Relaxed point defects in Sr3Al2O5Cu2Se2 (I4/mmm)

Each is one defect in a periodic cell, named by the atoms that it adds and removes. Nearby atoms may have rearranged, and its site needn't be the most stable one. Unless it was free, the lattice is the bulk crystal's, which may come from another functional.

Sr in place of one Se atom (Al18Cu18O45Se17Sr28, charge +2), relaxed in r2SCAN:
126
Lattice="11.4686 0 0 0 11.4686 0 5.7343 5.7343 13.7523" pbc="T T T"
O 11.469 3.789 0.008
O 11.469 7.679 0.009
O 3.79 11.469 0.008
O 7.68 11.469 0.009
O 11.468 11.468 0.009
Al 3.862 3.861 1.727
Al 7.608 3.861 1.726
Al 3.862 7.607 1.726
Al 7.607 7.607 1.725
Al 11.469 3.839 1.774
Al 11.469 7.629 1.775
Al 3.84 11.469 1.774
Al 7.63 11.469 1.775
Al 11.469 11.468 1.753
O 3.851 1.923 2.027
O 7.62 1.924 2.026
O 1.924 3.849 2.027
O 9.546 3.85 2.025
O 1.924 7.62 2.026
O 9.545 7.619 2.025
O 3.851 9.546 2.026
O 7.62 9.545 2.024
O 5.735 3.831 2.053
O 3.832 5.735 2.053
O 7.638 5.734 2.053
O 11.469 5.735 2.102
O 5.734 7.638 2.053
O 5.735 11.469 2.102
O 11.468 1.892 2.206
O 11.468 9.576 2.207
O 1.892 11.468 2.205
O 9.577 11.468 2.208
Sr 2.065 2.064 3.607
Sr 9.403 2.067 3.606
Sr 2.067 9.403 3.606
Sr 9.4 9.4 3.606
Sr 5.736 1.918 3.716
Sr 1.918 5.735 3.716
Sr 5.736 5.735 3.707
Sr 9.552 5.736 3.716
Sr 5.737 9.552 3.715
Sr 11.466 11.469 4.794
Se 11.47 3.646 5.329
Se 3.842 3.841 5.3
Se 7.633 3.842 5.302
Se 3.842 7.633 5.302
Se 7.631 7.632 5.303
Se 11.471 7.821 5.33
Se 3.648 11.471 5.329
Se 7.821 11.47 5.329
Cu 11.468 5.733 6.821
Cu 5.735 11.468 6.822
Cu 5.735 3.823 6.89
Cu 9.558 3.82 6.877
Cu 13.383 3.817 6.877
Cu 3.824 5.735 6.889
Cu 7.641 5.736 6.892
Cu 5.735 7.64 6.892
Cu 9.557 7.646 6.877
Cu 13.385 7.644 6.878
Cu 3.82 9.557 6.878
Cu 7.647 9.558 6.877
Cu 3.818 13.383 6.878
Cu 7.645 13.384 6.878
Cu 11.468 9.712 7.068
Cu 9.711 11.467 7.069
Cu 13.222 11.466 7.064
Cu 11.466 13.222 7.066
Se 9.57 5.733 8.427
Se 13.365 5.73 8.428
Se 5.734 9.57 8.427
Se 5.732 13.365 8.429
Se 5.732 5.73 8.455
Se 9.509 9.508 8.524
Se 13.426 9.51 8.526
Se 9.51 13.427 8.527
Se 13.426 13.424 8.528
Sr 7.624 7.624 10.035
Sr 11.467 7.626 10.044
Sr 15.313 7.623 10.037
Sr 7.627 11.467 10.044
Sr 11.468 11.468 10.007
Sr 15.31 11.467 10.046
Sr 7.624 15.313 10.037
Sr 11.467 15.309 10.046
Sr 15.312 15.312 10.039
O 11.468 9.553 11.649
O 9.553 11.468 11.649
O 13.382 11.468 11.648
O 11.468 13.382 11.648
O 7.639 5.735 11.695
O 11.468 5.735 11.713
O 15.298 5.735 11.696
O 5.734 7.639 11.695
O 9.548 7.636 11.678
O 13.387 7.636 11.678
O 7.636 9.548 11.678
O 15.301 9.548 11.679
O 5.735 11.468 11.713
O 7.636 13.388 11.679
O 15.3 13.388 11.68
O 5.734 15.297 11.696
O 9.548 15.301 11.679
O 13.387 15.3 11.68
Al 9.559 9.56 11.932
Al 13.377 9.56 11.93
Al 9.559 13.377 11.931
Al 13.376 13.376 11.931
Al 5.734 5.734 11.974
Al 9.554 5.735 11.976
Al 13.383 5.735 11.977
Al 5.735 9.554 11.976
Al 5.735 13.383 11.977
Sr 7.669 7.669 13.682
Sr 11.468 7.654 13.715
Sr 15.268 7.669 13.681
O 9.571 9.572 13.713
O 13.365 9.572 13.712
Sr 7.654 11.469 13.715
Sr 11.468 11.468 13.651
Sr 15.283 11.468 13.714
O 9.572 13.365 13.712
O 13.364 13.364 13.712
Sr 7.669 15.268 13.681
Sr 11.468 15.283 13.714
Sr 15.268 15.267 13.681

Sr in place of one Se atom (Al18Cu18O45Se17Sr28, charge +4), relaxed in r2SCAN:
126
Lattice="11.4686 0 0 0 11.4686 0 5.7343 5.7343 13.7523" pbc="T T T"
Al 3.836 3.835 1.737
Al 7.634 3.835 1.736
Al 3.836 7.634 1.737
Al 7.635 7.634 1.736
Al 11.469 11.468 1.739
Al 11.47 3.828 1.751
Al 11.47 7.641 1.751
Al 3.829 11.469 1.752
Al 7.642 11.468 1.75
O 3.834 1.915 2.031
O 7.637 1.916 2.029
O 1.916 3.832 2.032
O 5.735 3.825 2.036
O 9.555 3.833 2.029
O 3.826 5.735 2.035
O 7.645 5.735 2.035
O 1.916 7.637 2.031
O 5.735 7.644 2.035
O 9.555 7.636 2.029
O 3.833 9.554 2.031
O 7.638 9.554 2.03
O 11.471 1.9 2.1
O 11.471 5.734 2.051
O 11.471 9.569 2.099
O 1.901 11.469 2.1
O 5.736 11.468 2.051
O 9.57 11.468 2.099
Sr 5.736 1.924 3.645
Sr 1.974 1.97 3.581
Sr 9.499 1.972 3.577
Sr 1.925 5.736 3.646
Sr 5.734 5.735 3.644
Sr 9.546 5.735 3.644
Sr 1.972 9.499 3.581
Sr 5.735 9.545 3.645
Sr 9.5 9.496 3.579
Se 11.468 3.756 5.163
Se 3.855 3.854 5.211
Se 7.615 3.853 5.207
Se 3.852 7.615 5.209
Se 7.612 7.611 5.207
Se 11.466 7.71 5.165
Se 3.765 11.468 5.168
Se 7.718 11.467 5.161
Sr 11.455 11.474 6.644
Cu 9.397 3.983 6.786
Cu 13.54 3.977 6.791
Cu 11.468 5.734 6.84
Cu 9.397 7.485 6.789
Cu 13.539 7.493 6.798
Cu 3.983 9.4 6.789
Cu 7.49 9.392 6.792
Cu 5.751 11.466 6.84
Cu 3.98 13.534 6.788
Cu 7.492 13.543 6.793
Cu 5.735 3.903 6.864
Cu 3.903 5.736 6.864
Cu 7.561 5.734 6.864
Cu 5.733 7.561 6.864
Cu 11.465 8.639 7.266
Cu 8.622 11.466 7.274
Cu 14.293 11.466 7.265
Cu 11.465 14.306 7.27
Se 9.562 5.732 8.439
Se 13.37 5.731 8.439
Se 5.734 9.561 8.439
Se 9.558 9.56 8.372
Se 13.373 9.561 8.369
Se 5.733 13.369 8.438
Se 9.558 13.376 8.373
Se 13.373 13.374 8.37
Se 5.731 5.731 8.481
Sr 7.638 7.639 10.043
Sr 15.296 7.639 10.043
Sr 7.639 15.297 10.044
Sr 15.296 15.296 10.043
Sr 11.468 7.616 10.138
Sr 7.615 11.467 10.141
Sr 15.32 11.467 10.137
Sr 11.468 15.32 10.14
Sr 11.468 11.468 10.178
O 7.643 5.734 11.658
O 11.468 5.734 11.705
O 15.294 5.734 11.657
O 5.733 7.642 11.658
O 9.546 7.643 11.662
O 13.389 7.643 11.662
O 7.643 9.547 11.663
O 11.468 9.55 11.667
O 15.294 9.547 11.662
O 5.733 11.468 11.705
O 9.549 11.468 11.668
O 13.386 11.468 11.666
O 7.643 13.389 11.663
O 11.468 13.387 11.668
O 15.294 13.389 11.662
O 5.733 15.294 11.657
O 9.547 15.294 11.663
O 13.389 15.293 11.663
Al 5.734 5.734 11.956
Al 9.536 5.735 11.975
Al 13.4 5.734 11.974
Al 5.734 9.536 11.974
Al 9.548 9.547 11.971
Al 13.389 9.548 11.969
Al 5.734 13.4 11.975
Al 9.547 13.389 11.971
Al 13.389 13.389 11.97
O 5.735 5.734 13.732
O 9.53 5.735 13.74
O 13.409 5.734 13.739
Sr 7.649 7.649 13.71
Sr 11.469 7.643 13.748
Sr 15.288 7.649 13.709
O 5.735 9.529 13.74
O 9.557 9.556 13.728
O 13.381 9.558 13.727
Sr 7.643 11.469 13.749
Sr 11.469 11.469 13.749
Sr 15.295 11.468 13.748
O 5.735 13.407 13.74
O 9.557 13.381 13.728
O 13.381 13.381 13.727
Sr 7.649 15.288 13.709
Sr 11.469 15.295 13.749
Sr 15.289 15.288 13.708

Sr in place of one Se atom (Al18Cu18O45Se17Sr28, charge -2), loosely relaxed in r2SCAN:
126
Lattice="11.4686 0 0 0 11.4686 0 5.7343 5.7343 13.7523" pbc="T T T"
O 7.587 0.12 -0.001
Sr 5.73 1.953 0
O 7.656 3.776 0.01
Sr 9.559 9.575 0.014
Sr 1.896 1.911 0.058
Sr 9.587 1.907 0.083
O 11.468 11.504 0.101
Al 3.863 7.594 1.717
Al 7.649 7.634 1.713
Al 11.457 7.589 1.729
Al 3.896 11.492 1.742
Al 3.849 3.842 1.767
Al 7.662 3.817 1.786
Al 11.45 3.872 1.771
Al 7.628 11.507 1.758
O 11.479 9.427 1.906
O 3.899 9.509 1.939
O 2.049 11.468 1.912
O 3.859 1.952 2.048
O 11.479 2.022 1.989
O 1.929 3.863 2.049
O 7.65 5.732 2.044
O 1.95 7.567 2.019
O 5.754 7.609 2.02
O 9.537 7.627 2.027
O 7.638 9.548 1.998
O 9.476 11.474 1.991
Al 11.485 11.461 1.972
O 7.658 1.936 2.119
O 5.755 3.832 2.059
O 9.55 3.843 2.084
O 3.858 5.724 2.064
O 11.461 5.743 2.132
O 5.759 11.484 2.072
Sr 1.989 9.491 3.364
Sr 1.895 1.909 3.591
Sr 5.786 9.526 3.639
Sr 9.576 9.613 3.612
Sr 9.649 1.847 3.735
Sr 5.759 1.921 3.708
Sr 1.922 5.726 3.717
Sr 5.754 5.723 3.683
Sr 9.536 5.749 3.698
Se 3.853 11.35 5.007
Se 3.834 3.856 5.243
Se 3.815 7.646 5.243
Se 7.639 7.652 5.25
Se 7.658 3.806 5.289
Se 11.415 3.954 5.342
Se 11.477 7.809 5.256
Se 7.675 11.464 5.316
Sr 12.366 10.843 5.622
Cu 13.322 2.958 6.384
Cu 3.92 13.199 6.578
Cu 11.216 13.243 6.662
Cu 5.72 3.811 6.834
Cu 5.714 7.646 6.83
Cu 3.835 9.605 6.791
Cu 5.723 11.441 6.808
Cu 9.729 11.397 6.836
Cu 9.537 3.781 6.934
Cu 3.799 5.714 6.866
Cu 7.593 5.68 6.855
Cu 11.447 5.892 6.911
Cu 9.386 7.551 6.875
Cu 13.438 7.647 6.923
Cu 7.626 9.565 6.85
Cu 7.692 13.343 6.945
Cu 11.277 9.006 7.358
Cu 13.348 12.338 7.511
Se 13.373 9.731 8.35
Se 13.373 5.731 8.432
Se 5.715 5.757 8.445
Se 5.684 9.559 8.429
Se 5.635 13.385 8.379
Se 9.509 5.758 8.479
Se 9.408 9.552 8.568
Se 9.498 13.447 8.613
Se 13.367 13.533 9.388
Sr 15.273 7.667 10.05
Sr 7.601 11.501 10.025
Sr 7.588 7.642 10.081
Sr 11.469 7.656 10.08
Sr 11.413 11.478 10.059
Sr 15.299 11.484 10.087
Sr 7.596 15.325 10.058
Sr 11.383 15.389 10.087
Sr 15.35 15.389 10.126
O 13.374 7.675 11.64
O 5.738 11.46 11.631
O 7.626 5.774 11.739
O 11.449 5.792 11.664
O 15.308 5.795 11.741
O 5.723 7.67 11.729
O 9.529 7.668 11.661
O 7.62 9.561 11.683
O 11.448 9.553 11.689
O 15.296 9.558 11.674
O 9.511 11.456 11.661
O 7.615 13.4 11.651
O 9.503 15.345 11.716
O 13.369 11.411 11.757
O 11.384 13.407 11.769
O 15.36 13.403 11.774
O 5.75 15.332 11.766
O 13.377 15.398 11.801
Al 9.525 13.39 11.949
Al 13.372 13.416 11.878
Al 9.547 5.781 11.981
Al 13.373 5.781 11.996
Al 5.726 9.575 11.984
Al 9.525 9.561 11.961
Al 13.386 9.554 11.99
Al 5.736 13.368 11.989
Al 5.729 5.78 12.08
O 9.654 5.795 13.73
O 9.557 9.57 13.739
O 17.186 9.652 13.749
Sr 7.662 11.459 13.733
Sr 11.489 11.481 13.685
Sr 15.252 11.488 13.704
O 5.783 13.25 13.734
O 9.506 13.331 13.716
O 13.374 13.369 13.693
Sr 7.637 15.319 13.717
Sr 11.48 15.285 13.696

Sr in place of one Se atom (Al18Cu18O45Se17Sr28, charge -4), loosely relaxed in r2SCAN:
126
Lattice="11.4686 0 0 0 11.4686 0 5.7343 5.7343 13.7523" pbc="T T T"
O 0.034 0.097 0.02
Sr 1.918 1.911 0.014
O 3.803 3.77 0.002
O 11.468 7.579 0.024
Sr 1.916 9.556 0
Al 7.606 3.818 1.716
Al 11.507 3.838 1.742
Al 3.843 7.648 1.7
Al 7.563 7.605 1.708
Al 3.856 11.509 1.748
Al 7.553 11.501 1.707
Al 3.83 3.803 1.772
Al 11.497 7.611 1.816
O 11.459 9.568 1.802
Al 11.485 11.494 1.824
O 9.436 7.59 1.885
O 1.992 7.65 1.946
O 7.51 9.549 1.942
O 9.445 11.505 1.867
O 7.591 1.932 2.011
O 11.479 1.975 2.005
O 9.527 3.823 1.987
O 3.85 5.725 2.02
O 7.573 5.708 2.034
O 11.479 5.68 1.982
O 3.85 9.575 2.003
O 1.975 11.504 1.981
O 3.837 1.924 2.096
O 1.947 3.816 2.076
O 5.72 3.82 2.067
O 5.7 7.621 2.09
O 5.712 11.494 2.086
Sr 9.443 9.533 3.205
Sr 9.566 1.886 3.558
Sr 9.486 5.69 3.627
Sr 1.969 5.761 3.638
Sr 1.903 9.647 3.581
Sr 1.885 1.881 3.709
Sr 5.725 1.911 3.734
Sr 5.715 5.742 3.729
Sr 5.676 9.535 3.714
Se 11.372 7.705 4.393
Se 7.609 11.371 5.147
Se 11.559 4.006 5.192
Se 3.82 3.836 5.285
Se 7.661 3.754 5.314
Se 7.729 7.683 5.311
Se 3.805 11.473 5.332
Se 3.673 7.72 5.441
Sr 10.352 10.206 5.686
Cu 11.127 13.334 6.038
Cu 12.706 7.733 6.404
Cu 8.683 13.125 6.413
Cu 14.047 9.743 6.549
Cu 7.661 5.717 6.8
Cu 5.717 7.651 6.818
Cu 12.726 11.725 6.848
Cu 13.409 3.747 6.937
Cu 5.723 3.834 6.864
Cu 9.673 3.826 6.872
Cu 3.773 5.747 6.879
Cu 7.51 9.556 6.931
Cu 5.735 11.464 6.877
Cu 3.822 13.34 6.934
Cu 11.646 5.577 7.052
Cu 10.44 7.641 7.355
Cu 11.902 9.574 7.696
Cu 10.368 11.91 7.67
Se 5.769 5.74 8.441
Se 5.841 13.397 8.394
Se 9.525 5.7 8.457
Se 5.695 9.553 8.472
Se 9.512 9.653 8.536
Se 13.418 13.384 8.53
Se 13.493 5.699 8.606
Se 9.521 13.474 9.138
Se 13.567 9.565 9.249
Sr 7.665 7.662 10.017
Sr 15.352 15.267 10.029
Sr 11.529 7.627 10.09
Sr 15.383 7.589 10.079
Sr 7.628 11.476 10.066
Sr 15.39 11.554 10.065
Sr 7.6 15.34 10.099
Sr 11.534 15.323 10.053
Sr 11.539 11.48 10.214
O 9.562 7.642 11.646
O 11.478 5.735 11.661
O 15.337 5.72 11.732
O 7.652 5.763 11.7
O 5.78 7.643 11.674
O 7.661 9.547 11.667
O 5.767 11.475 11.703
O 11.517 13.423 11.715
O 15.336 13.414 11.728
O 13.432 15.301 11.69
O 9.553 15.357 11.745
O 13.428 7.596 11.758
O 11.448 9.538 11.762
O 15.382 9.552 11.785
O 9.553 11.438 11.763
O 13.445 11.523 11.778
O 7.614 13.402 11.767
O 5.751 15.315 11.755
Al 13.452 9.553 11.877
Al 9.56 13.411 11.868
Al 13.399 5.732 11.953
Al 5.768 5.766 12.016
Al 9.566 5.75 11.967
Al 9.553 9.549 11.976
Al 5.769 9.554 11.975
Al 5.765 13.377 12.025
Al 13.395 13.397 11.973
O 13.283 5.723 13.708
O 9.608 5.808 13.734
Sr 11.49 7.678 13.681
Sr 15.294 7.658 13.725
O 5.821 9.547 13.734
O 13.367 9.557 13.697
Sr 7.674 11.49 13.726
Sr 11.459 11.451 13.696
Sr 15.298 11.463 13.73
O 9.619 13.389 13.683
O 13.302 13.391 13.722
Sr 11.453 15.291 13.685
Sr 15.317 15.299 13.653

Sr in place of one Se atom (Al18Cu18O45Se17Sr28, charge +1, atomic moments summing to 0.4 μB), loosely relaxed in r2SCAN:
126
Lattice="11.4686 0 0 0 11.4686 0 5.7343 5.7343 13.7523" pbc="T T T"
Sr 9.561 1.907 -0.001
O 0.04 11.426 0.052
Al 3.85 3.852 1.733
Al 11.446 3.863 1.744
Al 3.898 7.571 1.696
Al 7.616 7.618 1.732
Al 11.439 7.623 1.75
Al 3.846 11.5 1.749
Al 7.606 11.492 1.743
Al 7.639 3.829 1.752
Al 11.457 11.48 1.852
O 3.828 1.948 2.037
O 11.475 1.972 1.981
O 5.743 3.821 2.045
O 1.91 3.875 2.027
O 7.648 5.726 2.045
O 1.952 7.572 1.957
O 9.521 7.641 2.035
O 3.899 9.518 1.956
O 7.594 9.559 2.025
O 9.496 11.461 1.982
O 7.632 1.92 2.062
O 9.55 3.837 2.062
O 3.853 5.719 2.062
O 11.449 5.759 2.109
O 5.75 7.616 2.061
O 11.488 9.497 2.132
O 1.973 11.449 2.126
O 5.711 11.49 2.11
Sr 2.115 9.356 3.426
Sr 1.933 2.023 3.574
Sr 9.443 9.534 3.573
Sr 5.735 1.923 3.716
Sr 9.55 1.919 3.654
Sr 1.914 5.729 3.699
Sr 5.752 5.719 3.704
Sr 9.548 5.735 3.715
Sr 5.741 9.556 3.698
Sr 11.935 10.994 5.163
Se 11.471 3.736 5.35
Se 3.821 3.821 5.281
Se 7.66 3.816 5.284
Se 3.836 7.64 5.291
Se 7.655 7.654 5.282
Se 11.48 7.86 5.323
Se 3.606 11.464 5.323
Se 7.727 11.471 5.348
Cu 11.463 5.758 6.83
Cu 5.711 11.47 6.831
Cu 5.749 3.825 6.856
Cu 9.557 3.802 6.897
Cu 13.384 3.844 6.864
Cu 3.82 5.723 6.872
Cu 7.641 5.726 6.857
Cu 5.75 7.644 6.872
Cu 9.546 7.669 6.878
Cu 13.38 7.659 6.863
Cu 3.811 9.561 6.863
Cu 7.623 9.558 6.864
Cu 3.804 13.399 6.878
Cu 7.665 13.384 6.895
Cu 9.749 11.469 6.986
Cu 11.468 13.181 6.986
Cu 11.407 9.49 7.387
Cu 13.456 11.526 7.38
Se 5.728 5.734 8.433
Se 9.552 5.758 8.42
Se 13.368 5.765 8.435
Se 5.703 9.562 8.436
Se 5.711 13.38 8.422
Se 9.416 9.543 8.572
Se 13.442 9.493 8.568
Se 9.5 13.433 8.552
Se 13.397 13.516 8.568
Sr 7.607 11.495 10.035
Sr 11.452 11.484 10.012
Sr 7.621 15.315 10.034
Sr 11.44 15.328 10.033
Sr 7.602 7.627 10.052
Sr 11.441 7.634 10.062
Sr 15.317 7.617 10.065
Sr 15.303 11.493 10.063
Sr 15.307 15.333 10.053
O 9.543 11.467 11.631
O 11.468 13.391 11.63
O 7.635 5.736 11.692
O 11.443 5.748 11.664
O 15.295 5.738 11.732
O 5.729 7.639 11.731
O 13.378 7.639 11.655
O 9.53 7.655 11.667
O 7.613 9.565 11.668
O 11.466 9.559 11.663
O 15.297 9.557 11.655
O 5.719 11.493 11.667
O 13.377 11.469 11.662
O 7.63 13.395 11.687
O 15.281 13.405 11.668
O 5.731 15.301 11.691
O 9.541 15.306 11.687
O 13.369 15.321 11.669
Al 13.386 9.55 11.938
Al 9.536 9.567 11.931
Al 9.558 13.378 11.916
Al 13.369 13.398 11.93
Al 5.737 5.73 12.025
Al 9.544 5.749 11.968
Al 13.358 5.747 11.967
Al 5.721 9.577 11.967
Al 5.719 13.392 11.969
O 9.557 5.765 13.74
O 13.304 5.756 13.733
Sr 7.628 7.667 13.722
Sr 11.459 7.675 13.715
O 13.389 9.548 13.723
O 9.555 9.579 13.712
O 17.181 9.632 13.733
Sr 11.487 11.448 13.66
Sr 7.647 11.477 13.704
Sr 15.262 11.478 13.715
O 9.606 13.33 13.69
O 13.356 13.38 13.711
O 17.173 13.383 13.74
Sr 7.659 15.278 13.683
Sr 11.459 15.289 13.703
Sr 15.268 15.309 13.721

Sr in place of one Se atom (Al18Cu18O45Se17Sr28, charge +3, atomic moments summing to 0.3 μB), relaxed in r2SCAN:
126
Lattice="11.4686 0 0 0 11.4686 0 5.7343 5.7343 13.7523" pbc="T T T"
Sr 5.735 1.909 0.001
Sr 1.91 5.735 0.002
Sr 5.734 5.735 0.007
Sr 9.561 5.734 0
Sr 5.735 9.56 0.001
Al 3.826 3.825 1.749
Al 7.644 3.826 1.748
Al 11.47 3.826 1.745
Al 3.826 7.643 1.749
Al 7.644 7.643 1.748
Al 11.47 7.643 1.745
Al 3.827 11.469 1.746
Al 7.644 11.468 1.745
Al 11.47 11.469 1.763
O 3.83 1.913 2.041
O 7.642 1.913 2.038
O 11.47 1.919 2.038
O 1.913 3.828 2.041
O 5.735 3.824 2.04
O 9.557 3.829 2.039
O 3.825 5.735 2.04
O 7.646 5.735 2.04
O 1.913 7.641 2.04
O 5.735 7.645 2.04
O 9.557 7.641 2.039
O 3.83 9.557 2.04
O 7.642 9.556 2.039
O 11.47 9.55 2.038
O 1.92 11.469 2.038
O 9.551 11.469 2.038
O 11.47 5.734 2.051
O 5.736 11.469 2.051
Sr 1.926 1.924 3.603
Sr 5.736 1.921 3.649
Sr 9.544 1.925 3.6
Sr 1.921 5.735 3.65
Sr 5.734 5.735 3.649
Sr 9.549 5.735 3.648
Sr 1.926 9.545 3.603
Sr 5.736 9.548 3.649
Sr 9.545 9.544 3.602
Se 3.844 3.844 5.207
Se 7.623 3.843 5.203
Se 11.466 3.791 5.179
Se 3.842 7.624 5.204
Se 7.622 7.622 5.203
Se 11.467 7.676 5.18
Se 3.794 11.467 5.182
Se 7.68 11.468 5.177
Sr 11.459 11.471 6.539
Cu 5.734 3.899 6.85
Cu 9.399 3.981 6.791
Cu 13.537 3.973 6.798
Cu 3.899 5.735 6.85
Cu 7.564 5.734 6.849
Cu 11.467 5.736 6.849
Cu 9.399 7.488 6.795
Cu 13.539 7.497 6.804
Cu 5.733 7.565 6.849
Cu 3.98 9.402 6.794
Cu 7.494 9.393 6.801
Cu 5.751 11.465 6.849
Cu 3.978 13.531 6.793
Cu 7.497 13.541 6.802
Cu 11.466 8.655 7.264
Cu 8.647 11.467 7.266
Cu 14.275 11.465 7.263
Cu 11.465 14.286 7.266
Se 9.556 5.732 8.448
Se 13.374 5.731 8.448
Se 5.732 9.556 8.449
Se 9.556 9.556 8.374
Se 13.378 9.556 8.377
Se 5.732 13.374 8.448
Se 9.554 13.379 8.376
Se 13.377 13.378 8.375
Se 5.731 5.731 8.47
Sr 7.638 7.639 10.043
Sr 15.297 7.638 10.044
Sr 7.638 15.297 10.044
Sr 15.297 15.297 10.043
Sr 11.468 7.62 10.129
Sr 7.62 11.468 10.13
Sr 15.316 11.468 10.128
Sr 11.467 15.316 10.13
Sr 11.467 11.469 10.153
O 7.644 5.734 11.66
O 11.468 5.734 11.684
O 15.293 5.734 11.66
O 5.734 7.644 11.66
O 9.549 7.645 11.66
O 13.387 7.645 11.66
O 7.645 9.549 11.66
O 15.292 9.549 11.66
O 11.468 9.552 11.667
O 5.733 11.468 11.684
O 9.551 11.469 11.669
O 13.384 11.468 11.667
O 7.645 13.387 11.661
O 11.468 13.385 11.668
O 15.292 13.387 11.659
O 5.733 15.292 11.66
O 9.549 15.292 11.66
O 13.387 15.292 11.659
Al 5.734 5.734 11.964
Al 9.541 5.735 11.97
Al 13.396 5.734 11.969
Al 5.734 9.541 11.969
Al 9.548 9.548 11.974
Al 13.388 9.549 11.973
Al 5.734 13.396 11.97
Al 9.548 13.389 11.974
Al 13.388 13.389 11.974
O 5.735 5.735 13.737
O 9.556 5.735 13.732
O 13.383 5.734 13.732
Sr 7.641 7.641 13.733
Sr 15.297 7.641 13.732
O 5.735 9.555 13.732
O 9.556 9.555 13.734
O 13.382 9.556 13.733
O 5.735 13.382 13.732
O 9.556 13.383 13.735
O 13.382 13.382 13.734
Sr 7.641 15.297 13.733
Sr 15.297 15.297 13.732

Sr in place of one Se atom (Al18Cu18O45Se17Sr28, charge -1, atomic moments summing to 0.4 μB), loosely relaxed in r2SCAN:
126
Lattice="11.4686 0 0 0 11.4686 0 5.7343 5.7343 13.7523" pbc="T T T"
O 3.835 0.031 -0.001
O 7.631 0.039 0.014
Sr 5.73 1.91 0.037
Sr 9.577 1.891 0.044
O 7.657 3.733 0.011
O 0.009 3.826 0.011
O 3.8 3.796 0.016
O 11.484 11.48 0.042
Sr 1.902 1.903 0.073
Al 3.842 7.619 1.724
Al 11.458 7.631 1.742
Al 7.644 7.658 1.708
Al 3.822 3.822 1.795
Al 7.654 3.8 1.775
Al 11.456 3.84 1.79
Al 3.837 11.485 1.766
Al 7.635 11.471 1.774
Al 11.487 11.463 1.848
O 5.747 3.815 2.048
O 3.841 5.735 2.037
O 7.644 5.737 1.998
O 1.929 7.622 2.023
O 5.742 7.642 2.01
O 9.542 7.668 2.019
O 3.852 9.536 1.99
O 11.478 9.508 1.987
O 7.637 9.56 2.037
O 1.959 11.471 2.008
O 9.535 11.464 2.034
O 3.818 1.922 2.083
O 7.642 1.9 2.095
O 11.472 1.941 2.053
O 1.904 3.841 2.077
O 9.547 3.826 2.065
O 11.452 5.754 2.058
O 5.728 11.473 2.06
Sr 1.97 9.52 3.487
Sr 5.766 5.748 3.637
Sr 9.508 5.792 3.638
Sr 5.726 1.901 3.686
Sr 9.571 1.875 3.695
Sr 1.914 5.763 3.654
Sr 5.736 9.552 3.652
Sr 9.562 9.617 3.657
Sr 1.857 1.938 3.767
Se 3.893 3.905 5.112
Se 7.64 3.817 5.237
Se 11.336 4.068 5.195
Se 3.859 7.646 5.227
Se 7.626 7.663 5.227
Se 11.506 7.817 5.168
Se 3.768 11.364 5.2
Se 7.57 11.475 5.269
Sr 12.389 10.866 6.217
Cu 11.03 13.419 6.303
Cu 13.371 4.114 6.493
Cu 3.997 13.402 6.539
Cu 9.565 11.637 6.69
Cu 5.753 3.804 6.825
Cu 3.909 5.693 6.824
Cu 7.589 5.681 6.827
Cu 7.626 9.603 6.834
Cu 5.68 11.44 6.845
Cu 9.466 3.819 6.926
Cu 11.455 5.949 6.857
Cu 13.596 7.52 6.893
Cu 5.751 7.63 6.854
Cu 9.288 7.571 6.91
Cu 3.856 9.524 6.881
Cu 7.665 13.398 6.937
Cu 13.195 13.343 7.078
Cu 11.441 8.492 7.429
Se 13.389 5.632 8.427
Se 5.737 5.72 8.449
Se 9.569 9.624 8.351
Se 5.648 13.365 8.394
Se 9.55 5.742 8.457
Se 5.746 9.528 8.453
Se 13.422 9.45 8.55
Se 9.517 13.42 8.599
Se 13.383 13.333 9.315
Sr 7.634 11.464 10.034
Sr 7.644 7.643 10.059
Sr 15.313 7.597 10.082
Sr 11.418 11.412 10.117
Sr 15.335 11.394 10.103
Sr 7.619 15.288 10.054
Sr 11.431 15.296 10.078
Sr 15.323 15.297 10.095
Sr 11.467 7.59 10.173
O 7.639 5.736 11.691
O 11.451 5.725 11.713
O 15.315 5.735 11.724
O 5.751 7.63 11.697
O 9.534 7.633 11.679
O 13.389 7.61 11.68
O 7.641 9.531 11.676
O 11.448 9.508 11.725
O 15.313 9.504 11.71
O 5.758 11.43 11.684
O 9.52 11.425 11.694
O 7.624 13.365 11.659
O 5.752 15.297 11.721
O 9.522 15.308 11.713
O 13.381 11.373 11.788
O 11.402 13.364 11.765
O 15.357 13.358 11.757
O 13.383 15.34 11.755
Al 13.381 13.364 11.877
Al 5.749 5.738 12.021
Al 9.533 5.733 11.992
Al 13.39 5.722 12.007
Al 5.748 9.529 11.993
Al 9.528 9.53 12
Al 13.396 9.512 11.998
Al 5.742 13.358 11.984
Al 9.532 13.371 11.953
Sr 7.647 11.455 13.743
Sr 11.487 11.46 13.711
Sr 15.269 11.467 13.715
O 5.776 13.337 13.741
O 9.507 13.354 13.722
O 13.382 13.385 13.692
Sr 7.643 15.287 13.717
Sr 11.47 15.27 13.7
Sr 15.294 15.279 13.731
